Relaxed point defects in V3N2 (R-3c)

Each is one defect in a periodic cell, named by the atoms that it adds and removes. Nearby atoms may have rearranged, and its site needn't be the most stable one. Unless it was free, the lattice is the bulk crystal's, which may come from another functional.

One interstitial He atom (HeN32V48, net moment 0.5 μB), relaxed in r2SCAN with the lattice free:
81
Lattice="4.8738 -8.4384 -0.0051 -0.0044 -16.8794 -0.0132 -0.0103 -28.1396 -9.5184" pbc="T T T"
N 4.852 -50.653 -9.429
N 2.411 -46.439 -9.415
N 4.83 -42.211 -9.427
N 2.406 -37.975 -9.392
V 3.159 -45 -8.316
V 3.186 -42.252 -8.343
V 0.76 -40.778 -8.339
V 3.289 -39.393 -8.33
V 0.783 -38.13 -8.253
V 3.207 -36.53 -8.318
V 3.229 -33.806 -8.325
V 0.774 -32.321 -8.318
V 3.287 -30.953 -8.325
V 0.764 -29.594 -8.319
V 0.835 -26.734 -8.326
V 0.856 -34.991 -8.187
N 4.86 -45.015 -7.318
N 2.418 -40.803 -7.268
N 4.858 -36.582 -7.254
N 2.43 -32.353 -7.252
N 4.858 -39.391 -7.019
N 2.457 -35.161 -6.998
N 4.855 -30.983 -7
N 2.412 -26.727 -7.017
V 3.986 -40.798 -5.969
V 4.074 -37.939 -5.956
V 1.563 -36.588 -5.971
V 1.642 -30.997 -5.956
V 4.074 -29.496 -5.963
V 1.555 -28.141 -5.952
V 4.07 -26.767 -5.967
V 4.083 -35.207 -5.938
V 1.637 -33.705 -5.943
V 4.001 -32.369 -5.937
V 1.635 -25.288 -5.942
V 1.644 -22.563 -5.935
N 2.424 -29.546 -4.89
N -0.008 -25.325 -4.86
N 4.867 -25.321 -4.89
N 2.427 -21.108 -4.882
N -0.006 -19.7 -4.663
N 4.861 -36.58 -4.646
N 2.424 -32.352 -4.637
N 2.426 -23.918 -4.641
V 3.205 -30.9 -3.576
V 3.224 -28.187 -3.6
V 0.771 -26.692 -3.574
V 3.306 -25.321 -3.607
V 0.782 -23.956 -3.56
V 3.209 -22.466 -3.57
V 0.848 -21.099 -3.58
V 3.209 -19.752 -3.579
V 0.776 -18.256 -3.583
V 3.291 -16.884 -3.554
V 0.774 -15.529 -3.564
V 0.859 -12.661 -3.565
N 4.866 -30.932 -2.517
N 2.455 -26.753 -2.54
N 4.86 -22.51 -2.513
N 2.41 -18.303 -2.517
N 2.424 -21.11 -2.267
N -0.005 -16.889 -2.272
N 2.424 -12.655 -2.264
N 4.866 -16.886 -2.221
V 3.983 -15.385 -1.252
V 1.781 -8.493 -1.308
V 4.003 -26.739 -1.2
V 4.06 -23.882 -1.21
V 1.561 -22.505 -1.189
V 4.074 -21.156 -1.201
V 1.624 -19.667 -1.198
V 3.954 -18.337 -1.236
V 1.636 -16.939 -1.202
V 1.561 -14.071 -1.209
V 4.079 -12.69 -1.196
V 1.643 -11.203 -1.191
N 4.863 -19.692 -0.132
N 2.404 -15.489 -0.118
N 4.862 -11.256 -0.107
N 2.411 -7.036 -0.095
He 0.594 -8.383 -0.019

One interstitial C atom (CN32V48), relaxed in r2SCAN with the lattice free:
81
Lattice="4.8544 8.4081 0 0 -16.8161 0 0 -28.0269 -9.5695" pbc="T T T"
N 0 -42.047 -9.456
N 2.435 -29.429 -9.456
N 4.853 -25.221 -9.456
V 0.828 -37.884 -8.402
V 0.865 -35.021 -8.382
V 3.212 -33.683 -8.365
V 0.782 -32.185 -8.365
V 3.294 -30.829 -8.365
V 0.796 -29.483 -8.382
V 3.22 -27.988 -8.378
V 0.855 -26.631 -8.378
V 3.213 -25.262 -8.378
V 0.772 -23.784 -8.382
V 3.27 -22.385 -8.402
V 3.19 -19.611 -8.402
N 0.004 -36.428 -7.307
N 2.429 -32.232 -7.298
N 0.008 -28.034 -7.307
N 2.422 -23.826 -7.307
C 2.429 -21.021 -7.183
N 0 -30.839 -7.059
N 2.429 -26.627 -7.068
N 2.437 -18.216 -7.059
N 4.851 -14.009 -7.059
V 1.639 -30.871 -5.989
V 1.565 -28.03 -6.001
V 4.077 -26.674 -6.001
V 1.646 -25.176 -6.001
V 3.993 -23.838 -5.985
V 1.669 -22.432 -5.964
V 4.031 -20.975 -5.964
V 1.588 -19.658 -5.964
V 4.086 -18.259 -5.985
V 1.646 -16.781 -5.989
V 4.003 -15.412 -5.989
V 4.062 -12.56 -5.985
N 0.004 -25.22 -4.911
N 0.006 -16.822 -4.911
N 2.423 -12.614 -4.911
N 2.429 -21.021 -4.759
N 2.427 -23.817 -4.676
N 0.009 -19.622 -4.676
N 4.851 -19.626 -4.676
N 2.429 -15.416 -4.686
V 0.778 -23.869 -3.585
V 0.789 -18.168 -3.585
V 3.287 -16.812 -3.604
V 0.791 -15.461 -3.604
V 3.209 -13.975 -3.604
V 0.866 -12.62 -3.585
V 3.218 -11.27 -3.609
V 0.771 -9.764 -3.609
V 3.299 -8.398 -3.609
V 0.849 -21.008 -3.545
V 3.231 -19.659 -3.545
V 3.208 -5.58 -3.545
N 2.429 -9.811 -2.56
N 2.426 -18.206 -2.505
N 0.015 -14.019 -2.505
N 4.847 -14.024 -2.505
N 0.012 -16.808 -2.292
N 2.432 -12.626 -2.292
N 4.844 0.003 -2.292
N 2.429 -4.205 -2.237
V 1.628 -11.173 -1.252
V 4.009 -9.824 -1.252
V 1.65 -8.436 -1.252
V 1.649 -16.857 -1.193
V 1.571 -14.02 -1.193
V 4.069 -12.664 -1.211
V 4.08 -6.964 -1.211
V 1.56 -5.618 -1.188
V 4.087 -4.252 -1.188
V 1.641 -2.746 -1.188
V 3.992 -1.396 -1.211
V 4.067 1.445 -1.193
N 0.007 -11.206 -0.121
N 2.432 -7.015 -0.121
N 2.429 1.4 -0.111
N 4.849 5.606 -0.121
N 2.429 -9.811 -0.038

One interstitial B atom (BN32V48), relaxed in r2SCAN with the lattice free:
81
Lattice="4.8636 8.424 0 0 -16.848 0 0 -28.08 -9.548" pbc="T T T"
N 0 -42.126 -9.435
N 2.439 -29.485 -9.435
N 4.863 -25.269 -9.435
V 0.79 -37.943 -8.379
V 0.869 -35.085 -8.366
V 0.799 -29.542 -8.366
V 3.219 -28.038 -8.361
V 0.863 -26.677 -8.361
V 3.219 -25.317 -8.361
V 0.77 -23.829 -8.366
V 3.285 -22.468 -8.379
V 3.227 -19.621 -8.379
V 3.219 -33.739 -8.35
V 0.79 -32.251 -8.35
V 3.293 -30.891 -8.35
N 2.434 -32.293 -7.283
N 0.021 -28.086 -7.289
N 4.86 -28.063 -7.289
N 2.42 -23.883 -7.289
B 2.434 -21.061 -7.167
N 2.434 -26.677 -7.051
N 0.007 -30.908 -7.045
N 2.447 -18.239 -7.045
N 4.847 -14.037 -7.045
V 1.648 -30.933 -5.973
V 1.575 -28.08 -5.984
V 4.078 -26.72 -5.984
V 1.649 -25.232 -5.984
V 3.999 -23.886 -5.969
V 1.641 -22.502 -5.955
V 4.078 -21.028 -5.955
V 1.583 -19.654 -5.955
V 4.097 -18.294 -5.969
V 1.648 -16.806 -5.973
V 4.005 -15.445 -5.973
V 4.069 -12.58 -5.969
N 0.004 -25.269 -4.899
N 0.005 -16.853 -4.899
N 2.429 -12.638 -4.899
N 2.434 -21.061 -4.781
N 0.002 -28.081 -4.658
N 2.434 -23.869 -4.658
N 0.002 -19.657 -4.658
N 2.434 -15.445 -4.669
V 0.781 -23.917 -3.578
V 0.856 -21.052 -3.552
V 3.23 -19.699 -3.552
V 0.787 -18.203 -3.578
V 3.294 -16.847 -3.593
V 0.79 -15.489 -3.593
V 3.217 -14 -3.593
V 0.869 -12.641 -3.578
V 3.222 -11.29 -3.596
V 0.774 -9.781 -3.596
V 3.305 -8.416 -3.596
V 3.215 -5.584 -3.552
N 2.43 -18.244 -2.504
N 0.012 -14.043 -2.504
N 4.859 -14.049 -2.504
N 2.434 -9.829 -2.546
N 0.008 -16.842 -2.282
N 2.437 -12.647 -2.282
N 4.856 0 -2.282
N 2.434 -4.213 -2.24
V 1.65 -16.891 -1.193
V 1.574 -14.044 -1.193
V 4.08 -12.688 -1.208
V 1.637 -11.191 -1.234
V 4.012 -9.838 -1.234
V 1.653 -8.458 -1.234
V 4.086 -6.974 -1.208
V 1.562 -5.626 -1.19
V 4.093 -4.261 -1.19
V 1.646 -2.752 -1.19
V 3.998 -1.402 -1.208
V 4.077 1.447 -1.193
N 0.002 -11.233 -0.128
N 2.434 -7.021 -0.128
N 0.002 -2.809 -0.128
N 2.434 1.403 -0.117
N 2.434 -9.829 -0.005

One interstitial F atom (FN32V48, net moment 0.7 μB), relaxed in r2SCAN with the lattice free:
81
Lattice="4.8607 8.419 0.0001 0 -16.838 -0.0002 0 -28.0632 -9.5653" pbc="T T T"
N 0.006 -42.102 -9.46
N 2.451 -37.871 -9.46
N 2.425 -29.45 -9.46
N 0.007 -33.668 -9.447
V 0.798 -37.902 -8.405
V 0.866 -35.069 -8.385
V 3.232 -33.731 -8.399
V 0.791 -32.223 -8.385
V 3.279 -30.866 -8.405
V 0.786 -29.508 -8.365
V 3.2 -28.01 -8.399
V 0.875 -26.654 -8.365
V 3.224 -25.292 -8.385
V 0.805 -23.817 -8.405
V 3.311 -22.424 -8.399
V 3.22 -19.585 -8.365
N 0.005 -36.445 -7.322
N 2.413 -32.281 -7.322
N 0.007 -28.055 -7.301
N 2.464 -23.859 -7.322
N 0.015 -30.864 -7.066
N 2.436 -26.644 -7.066
N 0.007 -22.443 -7.141
N 2.431 -18.238 -7.066
V 1.743 -22.485 -6.135
V 3.963 -15.506 -6.135
V 4.036 -12.498 -6.135
V 1.657 -30.914 -5.984
V 1.592 -28.062 -5.997
V 4.085 -26.684 -5.977
V 1.657 -25.196 -5.984
V 4.016 -23.853 -5.977
V 4.07 -21.006 -5.997
V 1.567 -19.636 -5.984
V 4.081 -18.26 -5.997
V 1.642 -16.79 -5.977
N 0.013 -25.206 -4.909
N 2.397 -21.056 -4.909
N 0.007 -16.83 -4.886
N 2.472 -12.647 -4.909
F 0.007 -22.443 -4.793
N 0.007 -28.055 -4.701
N 2.403 -23.819 -4.678
N 0.001 -19.679 -4.678
N 2.478 -15.411 -4.678
V 3.233 -19.676 -3.61
V 0.794 -18.206 -3.59
V 3.308 -16.83 -3.603
V 0.805 -15.461 -3.59
V 0.859 -12.613 -3.61
V 3.217 -11.27 -3.603
V 0.79 -9.782 -3.61
V 3.283 -8.405 -3.59
V 3.217 -5.552 -3.603
V 0.838 -23.968 -3.452
V 0.912 -20.96 -3.452
V 3.131 -13.981 -3.452
N 2.444 -18.228 -2.521
N 2.439 -9.822 -2.521
N 4.86 -5.602 -2.521
N 0.007 -22.443 -2.446
N 0.007 -16.83 -2.286
N 2.411 -12.607 -2.265
N 0.009 -8.44 -2.265
N 2.462 -4.185 -2.265
V 1.654 -16.881 -1.222
V 1.564 -14.042 -1.188
V 4.07 -12.65 -1.182
V 1.65 -11.174 -1.202
V 4 -9.812 -1.222
V 1.674 -8.457 -1.188
V 4.088 -6.959 -1.222
V 1.596 -5.6 -1.182
V 4.084 -4.243 -1.202
V 1.643 -2.735 -1.188
V 4.008 -1.397 -1.202
V 4.077 1.436 -1.182
N 0.007 -11.217 -0.14
N 2.45 -7.016 -0.126
N 0.008 -2.784 -0.126
N 2.424 1.405 -0.126

One interstitial O atom (N32OV48), relaxed in r2SCAN with the lattice free:
81
Lattice="4.847 8.3953 0.0001 0 -16.7906 -0.0002 0 -27.9842 -9.5925" pbc="T T T"
N 0.003 -41.984 -9.493
N 2.446 -37.767 -9.493
N 0.007 -33.573 -9.455
N 2.419 -29.364 -9.493
V 0.791 -37.794 -8.449
V 0.867 -34.98 -8.398
V 3.217 -33.632 -8.419
V 0.795 -32.125 -8.398
V 3.271 -30.784 -8.449
V 0.782 -29.416 -8.392
V 3.197 -27.928 -8.419
V 0.867 -26.585 -8.392
V 3.206 -25.22 -8.398
V 0.807 -23.746 -8.449
V 3.3 -22.368 -8.419
V 3.219 -19.532 -8.392
N 0.001 -36.369 -7.324
N 2.431 -32.18 -7.324
N 0.007 -27.976 -7.31
N 2.435 -23.775 -7.324
N 0.007 -22.379 -7.217
N 0.006 -30.776 -7.087
N 2.432 -26.577 -7.086
N 2.43 -18.18 -7.086
V 1.641 -22.446 -6.093
V 3.98 -15.366 -6.093
V 4.095 -12.536 -6.093
V 1.642 -30.821 -6.003
V 1.586 -27.983 -6.005
V 4.071 -26.628 -5.992
V 1.653 -25.137 -6.002
V 3.989 -23.775 -5.992
V 4.058 -20.945 -6.005
V 1.572 -19.575 -6.002
V 4.07 -18.21 -6.005
V 1.654 -16.735 -5.992
N 0.006 -25.149 -4.93
N 2.406 -20.996 -4.93
N 0.007 -16.783 -4.915
N 2.456 -12.598 -4.93
O 0.007 -22.379 -4.807
N 0.007 -27.976 -4.699
N 2.405 -23.765 -4.684
N 0.008 -19.61 -4.684
N 2.455 -15.368 -4.684
V 3.207 -19.628 -3.622
V 0.791 -18.154 -3.609
V 3.289 -16.789 -3.612
V 0.803 -15.418 -3.609
V 0.872 -12.588 -3.622
V 3.208 -11.226 -3.612
V 0.79 -9.736 -3.622
V 3.275 -8.38 -3.609
V 3.219 -5.542 -3.612
V 0.766 -23.827 -3.521
V 0.881 -20.998 -3.521
V 3.22 -13.918 -3.521
N 2.431 -18.183 -2.528
N 0.008 -13.983 -2.528
N 2.429 -9.787 -2.528
N 0.007 -22.379 -2.397
N 0.007 -16.783 -2.304
N 2.426 -12.588 -2.29
N 0.012 -8.39 -2.29
N 2.43 -4.184 -2.29
V 1.642 -16.831 -1.222
V 1.561 -13.996 -1.195
V 4.054 -12.617 -1.165
V 1.655 -11.144 -1.216
V 3.994 -9.779 -1.222
V 1.664 -8.435 -1.195
V 4.079 -6.947 -1.222
V 1.59 -5.58 -1.165
V 4.066 -4.239 -1.216
V 1.644 -2.731 -1.195
V 3.994 -1.384 -1.216
V 4.07 1.431 -1.165
N 0.007 -11.186 -0.159
N 2.442 -7 -0.121
N 0.011 -2.775 -0.121
N 2.415 1.403 -0.121
